Relaxed structures from a DFT study of Cl on C's site in TiC (Fm-3m)

They can include metastable forms and reference structures, such as a clean host or a free molecule. Learned potentials proposed many of the starting structures, and made any amorphous part.

A periodic cell (C63ClTi64), relaxed in PBEsol:
128
Lattice="0 8.5862 8.5862 8.5862 0 8.5862 8.5862 8.5862 0" pbc="T T T"
Cl 2.146 2.146 2.145
C 4.296 4.295 2.145
C 6.439 6.439 2.145
C 8.583 8.582 2.145
C 4.296 2.146 4.295
C 2.146 4.295 4.295
Ti 4.296 4.296 4.295
C 6.442 4.294 4.294
Ti 8.585 4.293 4.293
C 4.295 6.442 4.294
Ti 6.439 6.439 4.296
C 8.584 6.435 4.294
Ti 4.294 8.584 4.293
C 6.436 8.583 4.294
Ti 8.582 8.582 4.295
C 10.732 8.582 4.295
C 8.583 10.732 4.295
Ti 10.733 10.732 4.475
C 6.439 2.146 6.438
C 4.295 4.294 6.442
Ti 6.439 4.296 6.438
C 8.584 4.294 6.435
C 2.146 6.439 6.438
Ti 4.296 6.439 6.438
C 6.439 6.439 6.438
Ti 8.582 6.439 6.438
C 10.732 6.439 6.438
C 4.295 8.583 6.435
Ti 6.439 8.581 6.438
C 8.584 8.583 6.442
C 12.881 8.583 6.442
C 6.439 10.732 6.438
C 8.584 12.88 6.442
Ti 10.732 8.572 6.457
Ti 8.573 10.732 6.457
C 10.732 10.732 6.472
Ti 12.892 10.732 6.457
Ti 10.732 12.892 6.457
C 8.583 2.146 8.582
Ti 4.294 4.293 8.584
C 6.436 4.294 8.583
Ti 8.582 4.296 8.582
C 10.732 4.295 8.582
C 4.295 6.435 8.583
Ti 6.439 6.439 8.581
C 8.584 6.442 8.583
C 12.881 6.442 8.583
Ti 10.732 6.457 8.572
C 2.146 8.582 8.582
Ti 4.296 8.582 8.582
C 6.442 8.583 8.583
Ti 8.585 8.584 8.584
C 10.732 8.585 8.585
Ti 12.88 8.584 8.584
C 15.022 8.583 8.583
C 4.296 10.732 8.582
Ti 6.458 10.732 8.572
C 8.586 10.732 8.585
Ti 10.732 10.732 8.602
C 12.879 10.732 8.585
Ti 15.007 10.732 8.572
C 6.442 12.88 8.583
Ti 8.585 12.879 8.584
C 10.732 12.878 8.585
C 8.584 15.022 8.583
Ti 10.732 15.006 8.572
C 8.583 4.295 10.732
Ti 10.732 4.476 10.732
C 6.439 6.439 10.731
Ti 8.572 6.457 10.731
C 10.732 6.472 10.731
Ti 12.892 6.457 10.731
C 4.296 8.582 10.732
Ti 6.458 8.572 10.731
C 8.586 8.585 10.731
Ti 10.732 8.602 10.731
C 12.879 8.585 10.731
Ti 15.007 8.572 10.731
Ti 4.476 10.732 10.732
C 6.473 10.732 10.731
Ti 8.603 10.732 10.731
C 10.732 10.732 10.731
Ti 12.862 10.732 10.731
C 14.992 10.732 10.731
Ti 16.988 10.732 10.731
Ti 6.458 12.892 10.731
C 8.586 12.878 10.731
Ti 10.732 12.861 10.731
C 12.879 12.878 10.731
Ti 15.007 12.892 10.731
Ti 8.572 15.006 10.731
C 10.732 14.991 10.731
Ti 12.892 15.006 10.731
Ti 10.732 16.988 10.732
C 8.584 6.442 12.88
Ti 10.732 6.457 12.891
C 6.442 8.583 12.88
Ti 8.585 8.584 12.879
C 10.732 8.585 12.878
Ti 6.458 10.732 12.891
C 8.586 10.732 12.878
Ti 10.732 10.732 12.861
C 12.879 10.732 12.878
Ti 15.007 10.732 12.891
C 10.732 12.878 12.878
Ti 12.88 12.879 12.879
C 15.022 12.88 12.88
Ti 17.169 12.882 12.881
Ti 10.732 15.006 12.891
C 12.881 15.022 12.88
Ti 15.026 15.025 12.882
Ti 12.883 17.168 12.882
C 8.584 8.583 15.021
Ti 10.732 8.572 15.006
Ti 8.572 10.732 15.006
C 10.732 10.732 14.991
Ti 12.892 10.732 15.006
Ti 10.732 12.892 15.006
C 12.881 12.88 15.021
Ti 15.025 12.882 15.025
Ti 12.883 15.025 15.025
C 15.025 15.025 15.025
Ti 17.168 15.025 15.025
Ti 15.025 17.168 15.025
Ti 10.732 10.732 16.988
Ti 12.882 12.882 17.168
Ti 15.025 15.025 17.167
Ti 17.169 17.168 17.168
